Relaxed structures from a DFT study of N on O's site in amorphous Ga2O3

They can include metastable forms and reference structures, such as a clean host or a free molecule. Learned potentials proposed many of the starting structures, and made any amorphous part.

A periodic cell (Ga72NO107, charge +1), relaxed in r2SCAN:
180
Lattice="12.8654 0 0 0 12.8654 0 0 0 12.8654" pbc="T T T"
Ga 8.869 3.414 0.008
O 12.711 11.99 0.037
O 7.61 4.79 0.055
Ga 10.753 6.242 0.197
O 5.028 11.187 0.156
O 6.479 7.133 0.301
Ga 6.86 11.236 0.398
O 3.31 0.819 0.499
Ga 5.891 4.29 0.451
O 12.124 9.243 0.487
Ga 1.702 1.744 0.7
O 1.927 6.03 0.692
Ga 7.003 1.359 0.779
Ga 7.993 6.52 1.033
Ga 2.226 7.889 1.006
O 9.75 10.099 1.087
Ga 11.36 11.13 1.056
Ga 5.312 8.199 1.197
O 12.767 4.127 1.447
Ga 4.338 12.386 1.367
O 8.34 2.395 1.485
Ga 11.399 1.411 1.735
O 2.332 3.245 1.695
O 10.52 12.675 1.801
O 5.817 0.561 1.983
O 0.38 1.31 1.97
O 11.075 6.283 1.981
O 3.742 7.714 1.997
O 7.601 11.485 2.127
Ga 1.54 5.01 2.226
O 6.091 9.48 2.2
O 5.571 4.081 2.271
Ga 12.268 8.848 2.317
O 1.147 8.249 2.539
Ga 8.438 9.871 2.468
O 8.441 5.559 2.553
O 8.387 8.038 2.579
O 10.694 2.823 2.69
O 12.262 10.71 2.694
Ga 11.626 4.602 2.843
O 3.822 11.455 2.858
N 2.733 2.461 2.957
O 5.936 6.698 3.079
Ga 4.058 3.714 3.272
O 3.139 5.341 3.283
Ga 6.89 4.924 3.385
Ga 9.942 6.814 3.422
Ga 9.009 2.462 3.491
Ga 9.825 12.314 3.504
Ga 6.757 12.731 3.474
Ga 1.132 1.735 3.627
O 0.377 5.33 3.654
Ga 4.185 6.908 3.685
O 11.199 8.302 3.712
O 8.474 0.652 3.758
Ga 5.298 9.905 3.792
O 9.402 10.58 3.928
O 7.449 3.258 4.028
Ga 2 8.861 4.082
O 10.581 5.178 4.242
Ga 7.328 7.434 4.194
Ga 2.772 11.877 4.248
O 1.261 0.045 4.281
O 3.848 8.84 4.311
Ga 12.749 11.554 4.291
O 11.349 0.075 4.376
O 1.536 10.518 4.621
O 6.08 11.373 4.588
O 5.816 0.911 4.846
O 12.832 2.489 4.836
O 4.656 3.62 5.022
O 9.084 7.508 4.957
O 6.443 8.823 4.966
Ga 10.411 9.441 5.012
O 7.001 5.739 5.101
Ga 6.245 2.582 5.264
O 9.919 2.647 5.298
Ga 0.626 6.147 5.327
O 1.722 7.615 5.385
Ga 11.348 1.513 5.554
O 4.157 6.541 5.571
O 11.85 10.542 5.612
Ga 10.526 4.395 5.873
O 3.604 12.138 5.877
O 1.78 4.722 6.015
Ga 3.669 4.841 6.031
Ga 5.471 12.36 6.097
Ga 0.711 3.284 6.362
O 12.05 6.43 6.399
Ga 7.566 5.014 6.671
Ga 3.249 7.79 6.654
O 9.686 9.207 6.671
O 6.91 3.268 6.777
O 9.345 5.403 6.833
Ga 6.447 8.885 6.77
Ga 9.324 7.305 6.856
O 11.856 3.649 6.954
O 8.832 11.98 7.146
O 11.592 0.735 7.246
O 1.532 1.881 7.172
Ga 2.554 11.381 7.203
O 2.98 9.57 7.254
Ga 12.45 10.499 7.346
O 5.986 10.531 7.44
O 7.559 7.615 7.489
O 6.245 0.17 7.596
O 0.834 11.859 7.604
O 4.176 4.633 7.76
O 5.011 8.112 7.801
O 0.218 8.853 7.805
Ga 10.107 12.824 8.024
O 2.383 6.947 8.123
Ga 12.117 7.12 8.14
Ga 7.409 11.647 8.246
O 4.648 2.102 8.281
Ga 5.782 3.631 8.274
O 6.793 5.229 8.332
Ga 2.885 2.353 8.357
Ga 0.284 0.796 8.506
O 10.347 7.631 8.5
Ga 9.75 9.411 8.534
O 10.989 10.888 8.584
O 3.658 11.708 8.647
Ga 4.384 9.856 8.682
Ga 11.568 3.821 8.829
Ga 6.165 6.881 8.785
Ga 1.641 8.473 9.027
O 12.369 5.47 9.086
O 9.831 3.909 9.209
Ga 3.158 5.551 9.167
O 8.167 10.055 9.203
Ga 5.94 0.963 9.288
O 2.279 3.81 9.301
O 9.555 0.957 9.442
O 12.658 2.447 9.407
O 6.861 2.605 9.473
O 2.042 1.089 9.555
Ga 8.708 2.645 9.696
O 4.775 6.162 9.915
O 3.013 9.224 9.92
O 7.251 12.559 9.925
O 0.236 7.701 9.993
O 12.386 12.737 10.018
Ga 3.152 12.597 10.157
O 5.3 10.207 10.311
O 6.773 7.664 10.387
Ga 11.391 11.139 10.426
Ga 6.963 9.492 10.502
Ga 1.275 2.817 10.587
O 4.612 0.771 10.687
Ga 0.329 5.92 10.696
O 2.213 5.983 10.803
O 0.074 10.161 10.837
O 10.473 9.346 10.962
Ga 8.698 0.241 11.095
O 8.66 2.182 11.524
O 0.293 4.197 11.469
Ga 5.414 6.897 11.533
Ga 12.164 8.56 11.477
O 2.69 11.498 11.525
Ga 3.805 9.888 11.591
O 10.337 12.207 11.574
Ga 12.071 0.547 11.724
O 2.88 3.176 11.916
O 0.806 1.593 11.982
O 12.134 6.771 12.045
Ga 4.214 1.889 12.077
Ga 2.867 5.045 12.23
O 7.646 9.884 12.19
Ga 1.111 10.793 12.221
O 4.485 8.328 12.332
Ga 9.354 9.162 12.428
O 4.662 5.345 12.487
O 7.556 12.828 12.599
Ga 12.025 3.574 12.721
O 10.39 4.463 12.683
O 11.243 1.882 12.795
O 5.788 2.515 12.755
O 9.295 7.326 12.802
O 2.141 9.376 12.815

A periodic cell (Ga72NO107, charge +1), relaxed in HSE06:
180
Lattice="12.8654 0 0 0 12.8654 0 0 0 12.8654" pbc="T T T"
Ga 8.85 3.427 0.004
O 12.714 11.98 0.029
O 7.598 4.8 0.077
Ga 10.736 6.244 0.2
O 5.04 11.205 0.154
O 6.458 7.132 0.312
Ga 6.863 11.241 0.395
O 3.313 0.828 0.504
Ga 5.883 4.293 0.463
O 12.135 9.237 0.507
Ga 1.706 1.758 0.686
O 1.923 6.032 0.695
Ga 7.004 1.36 0.773
Ga 7.976 6.545 1.048
Ga 2.217 7.892 1.016
O 9.768 10.111 1.085
Ga 11.385 11.125 1.07
Ga 5.294 8.213 1.191
O 12.755 4.133 1.439
Ga 4.341 12.39 1.365
O 8.336 2.398 1.475
Ga 11.409 1.418 1.72
O 2.307 3.246 1.714
O 10.552 12.676 1.812
O 5.832 0.552 1.978
O 0.385 1.319 1.958
O 11.056 6.273 1.983
O 3.736 7.699 1.987
O 7.598 11.466 2.125
Ga 1.537 5.013 2.226
O 6.059 9.485 2.197
O 5.565 4.089 2.281
Ga 12.274 8.847 2.331
Ga 8.474 9.88 2.467
O 8.427 5.589 2.565
O 8.374 8.06 2.582
O 1.15 8.258 2.553
O 10.695 2.815 2.687
O 12.269 10.704 2.71
Ga 11.626 4.604 2.838
O 3.811 11.479 2.853
N 2.71 2.494 2.95
O 5.933 6.699 3.088
Ga 4.05 3.721 3.278
O 3.136 5.346 3.28
Ga 6.886 4.93 3.389
Ga 9.936 6.799 3.428
Ga 9.01 2.454 3.479
Ga 9.846 12.323 3.504
Ga 6.766 12.721 3.466
Ga 1.133 1.726 3.617
O 0.376 5.333 3.649
O 8.483 0.645 3.737
Ga 4.183 6.908 3.683
O 11.183 8.302 3.706
Ga 5.308 9.894 3.8
O 9.425 10.592 3.924
O 7.461 3.266 4.021
Ga 2.008 8.864 4.094
O 10.587 5.165 4.241
Ga 7.323 7.435 4.19
Ga 2.776 11.883 4.248
O 1.263 0.039 4.266
O 3.853 8.832 4.291
Ga 12.762 11.547 4.302
O 11.356 0.054 4.403
O 1.55 10.521 4.622
O 6.064 11.38 4.586
O 5.842 0.921 4.838
O 12.843 2.469 4.842
O 9.071 7.476 4.949
O 4.648 3.618 5.021
O 6.446 8.822 4.976
Ga 10.431 9.454 5.005
O 6.983 5.737 5.104
Ga 6.249 2.597 5.248
O 9.927 2.628 5.29
Ga 0.633 6.146 5.323
O 1.724 7.617 5.389
Ga 11.358 1.505 5.554
O 4.14 6.54 5.572
O 11.877 10.52 5.625
Ga 10.509 4.372 5.864
O 3.603 12.155 5.876
O 1.778 4.716 6.008
Ga 3.665 4.841 6.033
Ga 5.464 12.39 6.079
Ga 0.709 3.282 6.359
O 12.068 6.446 6.393
O 9.651 9.208 6.629
Ga 7.555 5.023 6.671
Ga 3.245 7.784 6.667
O 6.902 3.276 6.764
O 9.337 5.392 6.82
Ga 9.318 7.297 6.842
Ga 6.449 8.868 6.777
O 11.857 3.663 6.945
O 1.533 1.894 7.181
O 3.021 9.575 7.229
Ga 2.571 11.376 7.204
O 8.842 11.964 7.189
O 11.591 0.739 7.251
Ga 12.474 10.49 7.361
O 7.563 7.603 7.492
O 6 10.501 7.468
O 6.233 0.147 7.595
O 0.85 11.853 7.597
O 4.163 4.621 7.761
O 5.018 8.094 7.805
O 0.239 8.846 7.827
Ga 10.11 12.839 8.037
O 2.391 6.942 8.137
Ga 12.117 7.127 8.127
O 4.648 2.097 8.273
Ga 5.777 3.624 8.26
O 6.775 5.226 8.323
Ga 7.398 11.637 8.258
Ga 2.886 2.343 8.367
Ga 0.29 0.797 8.508
O 10.355 7.664 8.458
Ga 9.733 9.437 8.474
O 11.003 10.87 8.581
Ga 4.4 9.852 8.671
O 3.661 11.699 8.653
Ga 11.574 3.834 8.82
Ga 6.16 6.873 8.795
O 12.366 5.487 9.084
Ga 1.643 8.447 9.057
O 9.843 3.908 9.216
Ga 3.161 5.54 9.176
O 8.175 10.05 9.216
Ga 5.941 0.967 9.281
O 2.304 3.791 9.329
O 9.54 0.973 9.439
O 12.667 2.458 9.389
O 2.04 1.073 9.548
O 6.863 2.607 9.454
Ga 8.705 2.658 9.696
O 4.77 6.157 9.924
O 3.017 9.227 9.904
O 7.247 12.571 9.922
O 0.239 7.704 10.023
O 12.373 12.738 10.006
Ga 3.158 12.594 10.155
O 5.306 10.186 10.309
O 6.767 7.654 10.393
Ga 11.387 11.128 10.427
Ga 6.97 9.477 10.506
Ga 1.262 2.819 10.587
O 4.601 0.791 10.678
Ga 0.316 5.921 10.703
O 2.2 5.963 10.805
O 0.071 10.163 10.847
O 10.487 9.353 10.995
Ga 8.697 0.253 11.09
O 8.65 2.197 11.52
O 0.266 4.192 11.457
Ga 5.409 6.894 11.539
Ga 12.165 8.563 11.497
O 2.698 11.487 11.518
Ga 3.804 9.878 11.57
O 10.337 12.221 11.552
Ga 12.073 0.538 11.717
O 2.867 3.175 11.95
O 0.809 1.585 11.971
O 12.113 6.769 12.047
Ga 4.212 1.893 12.081
Ga 2.863 5.046 12.236
O 7.65 9.885 12.191
Ga 1.12 10.79 12.216
O 4.485 8.332 12.324
Ga 9.356 9.169 12.436
O 4.658 5.337 12.484
O 7.567 12.831 12.601
Ga 12.007 3.583 12.718
O 10.374 4.466 12.688
O 11.256 1.882 12.786
O 5.782 2.518 12.766
O 9.286 7.337 12.821
O 2.134 9.365 12.81

A periodic cell (Ga72NO107, net moment 1 μB), relaxed in r2SCAN:
180
Lattice="12.8654 0 0 0 12.8654 0 0 0 12.8654" pbc="T T T"
O 7.62 4.769 0.011
O 2.196 9.501 0.01
O 12.742 12.033 0.064
Ga 10.731 6.22 0.183
O 5.002 11.173 0.165
O 6.474 7.132 0.293
Ga 5.882 4.28 0.39
Ga 6.836 11.206 0.418
O 3.4 0.902 0.455
O 12.134 9.29 0.474
O 1.796 6.257 0.623
Ga 7.011 1.356 0.742
Ga 1.934 1.974 0.989
Ga 7.981 6.474 0.984
Ga 2.216 7.999 1.027
Ga 11.307 11.188 1.008
O 2.52 3.802 1.089
O 9.754 10.07 1.099
Ga 5.311 8.174 1.215
Ga 4.33 12.428 1.341
O 8.355 2.374 1.462
O 12.767 4.142 1.474
Ga 11.4 1.442 1.726
O 10.501 12.715 1.818
O 5.836 0.562 1.966
O 0.37 1.418 2.002
O 11.027 6.272 1.973
O 3.725 7.761 2.028
Ga 1.49 5.161 2.104
O 7.606 11.476 2.135
O 5.522 4.088 2.205
O 6.074 9.484 2.206
Ga 12.251 8.927 2.323
O 8.393 5.572 2.538
Ga 8.461 9.876 2.491
O 8.391 8.05 2.624
O 1.134 8.356 2.568
O 10.676 2.845 2.688
O 12.211 10.777 2.69
O 3.764 11.527 2.831
Ga 11.606 4.623 2.85
N 2.707 2.242 2.957
Ga 3.889 3.719 3.025
O 5.904 6.712 3.08
Ga 6.824 4.932 3.34
O 3.061 5.375 3.251
Ga 9.938 6.851 3.424
Ga 9.006 2.484 3.516
Ga 9.822 12.332 3.533
Ga 6.754 12.734 3.461
O 0.355 5.395 3.609
Ga 1.054 1.732 3.703
Ga 4.148 6.904 3.681
O 11.191 8.331 3.71
O 8.463 0.666 3.776
Ga 5.307 9.883 3.817
O 7.412 3.265 3.961
O 9.394 10.593 3.967
Ga 1.988 8.88 4.129
O 10.554 5.204 4.249
Ga 7.336 7.429 4.19
Ga 2.725 11.895 4.235
O 1.196 0.036 4.325
Ga 12.699 11.552 4.324
O 11.318 0.1 4.436
O 3.839 8.862 4.355
O 6.059 11.38 4.586
O 1.51 10.531 4.671
O 5.764 0.925 4.799
O 4.577 3.641 4.826
O 12.799 2.531 4.898
O 9.105 7.571 5.001
O 6.454 8.816 4.981
Ga 6.142 2.629 5.145
O 7.025 5.742 5.07
Ga 10.358 9.412 5.068
O 9.921 2.708 5.32
Ga 0.637 6.124 5.295
O 1.703 7.609 5.409
Ga 11.315 1.545 5.621
O 4.137 6.518 5.553
O 11.821 10.527 5.639
Ga 10.595 4.473 5.916
O 3.568 12.122 5.868
O 1.776 4.693 5.973
Ga 3.67 4.795 5.966
Ga 5.424 12.407 6.054
Ga 0.711 3.29 6.444
O 12.053 6.32 6.4
Ga 7.565 4.993 6.641
O 6.826 3.276 6.676
Ga 3.249 7.743 6.678
O 9.335 5.41 6.848
Ga 6.417 8.832 6.786
O 9.791 9.178 6.804
Ga 9.313 7.313 6.918
O 11.85 3.619 7.033
O 8.829 11.959 7.117
O 1.507 1.822 7.168
Ga 2.519 11.338 7.188
O 11.584 0.726 7.299
O 2.931 9.523 7.289
Ga 12.412 10.456 7.377
O 7.537 7.575 7.499
O 5.98 10.455 7.498
O 6.241 0.108 7.558
O 4.19 4.596 7.701
O 0.809 11.81 7.66
O 4.979 8.056 7.794
O 0.174 8.796 7.835
Ga 10.106 12.746 8.04
O 2.373 6.911 8.141
Ga 12.121 7.06 8.139
Ga 5.787 3.59 8.234
Ga 7.418 11.572 8.218
O 4.642 2.07 8.28
Ga 2.881 2.345 8.327
O 6.807 5.182 8.318
Ga 0.286 0.803 8.547
O 10.358 7.533 8.569
O 3.65 11.685 8.608
Ga 9.823 9.326 8.736
Ga 4.381 9.845 8.702
O 10.997 10.906 8.653
Ga 6.149 6.823 8.789
Ga 11.604 3.808 8.917
Ga 1.669 8.461 9.026
O 2.122 3.847 9.071
O 12.392 5.475 9.143
Ga 5.973 0.907 9.247
Ga 3.143 5.488 9.173
O 8.177 9.993 9.22
O 9.858 3.856 9.264
O 6.913 2.538 9.386
O 9.604 0.868 9.488
O 12.685 2.429 9.515
O 2.061 1.091 9.559
Ga 8.749 2.56 9.71
O 4.771 6.102 9.898
O 3.022 9.225 9.947
O 7.278 12.504 9.88
O 0.32 7.719 10.071
Ga 3.18 12.588 10.116
O 12.44 12.779 10.143
O 5.3 10.22 10.329
O 6.719 7.647 10.386
Ga 6.947 9.469 10.511
Ga 11.397 11.225 10.494
O 4.69 0.666 10.645
Ga 1.405 2.873 10.595
Ga 0.395 5.943 10.748
O 2.266 5.882 10.845
O 10.444 9.245 10.899
O 0.037 10.188 10.87
Ga 8.7 0.135 11.108
O 3.159 3.226 11.427
O 8.661 2.117 11.533
O 0.358 4.212 11.495
Ga 5.341 6.886 11.53
Ga 12.16 8.557 11.476
O 2.679 11.535 11.496
Ga 3.828 9.936 11.637
O 10.178 11.952 11.651
Ga 12.456 0.68 11.811
Ga 4.265 1.877 11.95
O 12.09 6.766 12.029
O 1.051 1.759 12.157
O 7.623 9.854 12.206
Ga 1.117 10.822 12.22
O 4.473 8.339 12.349
Ga 2.838 4.934 12.359
Ga 9.349 9.172 12.408
O 4.637 5.383 12.528
O 7.506 12.79 12.582
O 5.824 2.509 12.69
Ga 12.089 3.573 12.73
O 10.416 4.423 12.682
O 11.339 1.859 12.76
Ga 8.881 3.386 12.849
O 9.284 7.326 12.803

A periodic cell (Ga72NO107, net moment 1 μB), relaxed in HSE06:
180
Lattice="12.8654 0 0 0 12.8654 0 0 0 12.8654" pbc="T T T"
O 7.611 4.781 0.049
O 2.202 9.51 0.017
O 12.749 12.033 0.066
Ga 10.7 6.215 0.187
O 5.007 11.186 0.156
O 6.45 7.134 0.308
Ga 5.878 4.283 0.408
Ga 6.838 11.211 0.408
O 3.402 0.918 0.45
O 12.16 9.284 0.507
O 1.785 6.27 0.622
Ga 7.007 1.354 0.729
Ga 1.931 1.987 0.973
Ga 7.962 6.511 1.01
Ga 2.207 8.009 1.035
Ga 11.352 11.176 1.042
O 2.504 3.813 1.084
O 9.783 10.084 1.09
Ga 5.286 8.195 1.204
Ga 4.325 12.434 1.328
O 8.348 2.37 1.451
O 12.755 4.142 1.461
Ga 11.408 1.446 1.713
O 10.542 12.707 1.839
O 5.847 0.542 1.95
O 0.374 1.436 1.994
O 11.004 6.254 1.975
O 3.718 7.739 2.015
Ga 1.485 5.164 2.091
O 7.606 11.452 2.127
O 5.517 4.092 2.22
O 6.035 9.492 2.202
Ga 12.264 8.914 2.346
Ga 8.506 9.884 2.481
O 8.378 5.609 2.563
O 8.376 8.072 2.621
O 1.145 8.359 2.59
O 10.673 2.831 2.686
O 12.226 10.76 2.719
Ga 11.605 4.619 2.841
O 3.725 11.567 2.808
N 2.697 2.255 2.955
Ga 3.882 3.729 3.036
O 5.9 6.71 3.093
O 3.054 5.377 3.247
Ga 6.819 4.94 3.35
Ga 9.931 6.825 3.431
Ga 6.759 12.719 3.442
Ga 9.001 2.469 3.496
Ga 9.841 12.333 3.54
O 0.357 5.39 3.595
Ga 1.049 1.721 3.698
Ga 4.145 6.902 3.677
O 11.174 8.321 3.703
O 8.468 0.653 3.753
Ga 5.326 9.86 3.831
O 7.426 3.274 3.957
O 9.419 10.595 3.963
Ga 2.001 8.883 4.148
O 10.563 5.181 4.248
Ga 7.333 7.429 4.184
Ga 2.722 11.906 4.23
O 1.187 0.029 4.315
O 3.847 8.851 4.332
Ga 12.711 11.534 4.351
O 11.32 0.063 4.475
O 6.032 11.389 4.575
O 1.529 10.534 4.684
O 5.788 0.94 4.777
O 4.569 3.639 4.83
O 12.802 2.511 4.905
O 9.097 7.543 4.989
O 6.466 8.815 4.994
Ga 6.147 2.644 5.13
O 7.008 5.745 5.077
Ga 10.373 9.41 5.062
O 9.925 2.673 5.315
Ga 0.649 6.12 5.277
O 1.705 7.611 5.419
Ga 11.325 1.524 5.622
O 4.114 6.518 5.551
O 11.853 10.48 5.659
Ga 10.561 4.426 5.9
O 3.562 12.148 5.861
O 1.773 4.685 5.966
Ga 3.666 4.796 5.971
Ga 5.41 12.447 6.024
Ga 0.704 3.289 6.441
O 12.066 6.344 6.365
Ga 7.55 5.007 6.646
O 6.817 3.287 6.663
Ga 3.248 7.736 6.698
O 9.327 5.395 6.831
Ga 6.42 8.807 6.798
O 9.752 9.174 6.772
Ga 9.305 7.3 6.9
O 11.852 3.65 7.029
O 8.834 11.954 7.144
O 1.502 1.83 7.173
Ga 2.536 11.332 7.182
O 11.586 0.728 7.307
O 2.982 9.53 7.26
Ga 12.441 10.434 7.4
O 6.224 0.083 7.546
O 7.541 7.552 7.501
O 6.002 10.415 7.535
O 4.188 4.596 7.702
O 0.824 11.792 7.652
O 4.987 8.032 7.798
O 0.187 8.773 7.897
Ga 10.107 12.759 8.049
Ga 12.116 7.056 8.083
Ga 5.781 3.586 8.22
O 2.384 6.911 8.165
Ga 7.41 11.563 8.218
O 4.638 2.068 8.262
Ga 2.877 2.331 8.332
O 6.795 5.177 8.32
O 10.368 7.553 8.529
Ga 0.284 0.814 8.553
O 11.008 10.888 8.646
O 3.656 11.682 8.604
Ga 9.814 9.338 8.686
Ga 4.399 9.849 8.693
Ga 6.141 6.812 8.802
Ga 11.62 3.844 8.916
O 2.14 3.835 9.077
O 12.406 5.523 9.137
Ga 1.681 8.429 9.083
Ga 5.974 0.911 9.226
Ga 3.146 5.475 9.186
O 8.191 9.989 9.233
O 9.879 3.868 9.283
O 6.916 2.538 9.359
O 9.582 0.892 9.471
O 12.695 2.449 9.491
O 2.057 1.079 9.552
Ga 8.749 2.583 9.704
O 4.767 6.097 9.912
O 3.04 9.244 9.933
O 7.271 12.514 9.864
Ga 3.187 12.587 10.106
O 12.418 12.791 10.135
O 0.395 7.747 10.196
O 5.312 10.209 10.329
O 6.714 7.639 10.391
Ga 6.957 9.458 10.512
Ga 11.385 11.218 10.493
O 4.684 0.687 10.624
Ga 1.395 2.887 10.595
Ga 0.386 5.958 10.771
O 2.258 5.844 10.852
O 10.462 9.247 10.928
O 0.026 10.21 10.895
Ga 8.69 0.149 11.088
O 3.145 3.221 11.439
O 8.644 2.136 11.523
O 0.308 4.209 11.465
Ga 5.339 6.884 11.538
Ga 12.168 8.568 11.517
O 2.69 11.535 11.487
Ga 3.838 9.941 11.625
O 10.159 11.97 11.611
Ga 12.453 0.675 11.807
Ga 4.265 1.883 11.942
O 12.049 6.762 12.032
O 1.041 1.763 12.147
O 7.629 9.855 12.207
Ga 1.132 10.829 12.217
O 4.471 8.345 12.338
Ga 2.846 4.933 12.368
Ga 9.355 9.181 12.409
O 4.64 5.375 12.529
O 7.507 12.794 12.572
O 5.817 2.515 12.699
Ga 12.067 3.579 12.722
O 10.395 4.42 12.691
O 11.343 1.857 12.755
Ga 8.858 3.396 12.845
O 9.269 7.339 12.826

A periodic cell (Ga72NO107, charge -1), relaxed in r2SCAN:
180
Lattice="12.8654 0 0 0 12.8654 0 0 0 12.8654" pbc="T T T"
O 7.579 4.74 0.048
O 2.21 9.491 0.021
O 4.998 11.155 0.1
O 12.762 12.003 0.083
Ga 10.699 6.19 0.203
O 6.451 7.132 0.285
O 3.397 0.864 0.422
Ga 5.838 4.218 0.418
Ga 6.828 11.172 0.397
O 12.188 9.25 0.562
Ga 7.006 1.331 0.696
O 1.751 6.245 0.668
Ga 7.939 6.466 1.007
Ga 1.963 1.909 1.069
O 2.538 3.738 1.141
Ga 2.161 8.009 1.087
O 9.792 10.045 1.094
Ga 11.388 11.127 1.086
Ga 5.261 8.175 1.178
Ga 4.338 12.389 1.299
O 8.343 2.338 1.451
O 12.762 4.12 1.491
Ga 11.374 1.411 1.718
O 10.532 12.657 1.838
O 5.863 0.518 1.923
O 0.337 1.425 2.002
O 10.99 6.241 1.994
O 3.709 7.635 1.969
Ga 1.501 5.12 2.135
O 7.604 11.422 2.105
O 5.467 3.991 2.226
O 5.968 9.501 2.17
Ga 12.283 8.903 2.417
Ga 8.504 9.862 2.481
O 8.346 5.562 2.564
O 8.345 8.047 2.607
O 10.657 2.815 2.689
O 1.189 8.448 2.685
O 12.258 10.751 2.796
Ga 11.6 4.603 2.863
O 3.746 11.685 2.865
Ga 3.814 3.518 3.046
N 2.804 1.879 3.133
O 5.868 6.658 3.067
Ga 6.759 4.888 3.34
O 3.052 5.248 3.291
Ga 9.898 6.807 3.44
Ga 6.777 12.694 3.423
Ga 8.991 2.453 3.512
O 0.337 5.411 3.61
Ga 9.881 12.315 3.573
Ga 0.987 1.732 3.708
Ga 4.097 6.855 3.655
O 11.16 8.298 3.745
O 8.484 0.626 3.763
Ga 5.258 9.903 3.803
Ga 3.104 0.093 4.021
O 7.407 3.24 3.967
O 9.401 10.583 3.964
Ga 7.282 7.393 4.171
O 1.226 0.034 4.341
O 10.538 5.163 4.26
O 3.822 8.84 4.276
Ga 1.993 9.032 4.288
Ga 12.822 11.538 4.43
O 11.363 0.097 4.459
O 6.094 11.357 4.572
O 5.757 0.899 4.74
O 4.561 3.585 4.848
O 12.757 2.574 4.897
O 9.044 7.505 4.984
O 6.412 8.79 4.953
Ga 6.133 2.595 5.146
O 6.965 5.703 5.071
Ga 10.364 9.427 5.077
O 1.459 10.533 5.132
O 9.897 2.672 5.335
Ga 0.636 6.137 5.292
O 1.717 7.599 5.424
O 4.124 6.497 5.534
Ga 11.311 1.532 5.632
O 11.749 10.561 5.687
O 3.598 12.351 5.746
Ga 10.561 4.426 5.921
Ga 3.657 4.773 5.944
O 1.758 4.698 5.983
Ga 5.436 12.378 6.047
O 12.043 6.324 6.391
Ga 0.689 3.3 6.451
Ga 7.537 4.968 6.629
O 6.819 3.242 6.678
Ga 3.252 7.704 6.693
Ga 6.397 8.812 6.758
O 9.703 9.156 6.764
Ga 2.43 11.275 6.769
O 9.309 5.378 6.851
Ga 9.278 7.283 6.893
O 1.493 1.828 7.146
O 11.83 3.623 7.054
O 8.853 11.935 7.114
O 3.03 9.518 7.156
O 11.583 0.728 7.311
O 5.986 10.468 7.423
Ga 12.448 10.452 7.383
O 6.277 0.123 7.524
O 7.517 7.558 7.488
O 0.824 11.807 7.64
O 4.17 4.591 7.692
O 4.984 8.031 7.784
O 0.173 8.773 7.87
Ga 10.114 12.739 8.045
Ga 12.101 7.04 8.122
Ga 5.762 3.582 8.224
O 2.368 6.897 8.171
Ga 7.419 11.564 8.191
O 4.628 2.061 8.257
Ga 2.864 2.33 8.31
O 6.788 5.168 8.31
O 3.562 11.683 8.396
Ga 0.304 0.757 8.537
O 10.345 7.539 8.536
Ga 4.321 9.912 8.595
Ga 9.801 9.332 8.669
O 10.998 10.874 8.654
Ga 6.126 6.812 8.777
Ga 11.607 3.795 8.943
O 2.111 3.827 9.078
Ga 1.646 8.425 9.066
Ga 5.966 0.896 9.217
Ga 3.128 5.459 9.193
O 12.383 5.48 9.157
O 8.165 9.98 9.2
O 9.861 3.859 9.306
O 6.894 2.534 9.382
O 9.585 0.878 9.47
O 2.047 1.077 9.544
O 12.683 2.401 9.514
Ga 8.73 2.564 9.712
O 4.764 6.067 9.903
O 3.011 9.252 9.885
O 7.269 12.492 9.852
Ga 3.162 12.515 9.958
O 0.338 7.709 10.15
O 5.284 10.231 10.238
O 12.441 12.746 10.152
O 6.708 7.628 10.373
Ga 6.918 9.453 10.477
Ga 11.385 11.189 10.502
O 4.652 0.616 10.571
Ga 1.395 2.842 10.608
Ga 0.384 5.927 10.78
O 2.257 5.841 10.881
O 10.457 9.217 10.942
O 0.025 10.167 10.912
Ga 8.688 0.117 11.079
O 3.146 3.201 11.428
O 2.685 11.516 11.411
O 8.631 2.108 11.532
O 0.323 4.185 11.491
Ga 5.338 6.853 11.529
Ga 12.162 8.54 11.539
Ga 3.842 9.933 11.573
O 10.148 11.94 11.609
Ga 12.465 0.651 11.821
Ga 4.235 1.815 11.897
O 12.063 6.74 12.06
O 1.037 1.753 12.195
O 7.612 9.829 12.178
Ga 1.153 10.82 12.206
O 4.485 8.345 12.29
Ga 2.829 4.892 12.401
Ga 9.333 9.149 12.411
O 4.626 5.355 12.545
O 7.502 12.755 12.553
O 5.796 2.466 12.65
O 10.407 4.39 12.706
O 11.317 1.824 12.754
Ga 12.089 3.531 12.751
O 9.255 7.298 12.82
Ga 8.859 3.374 12.854
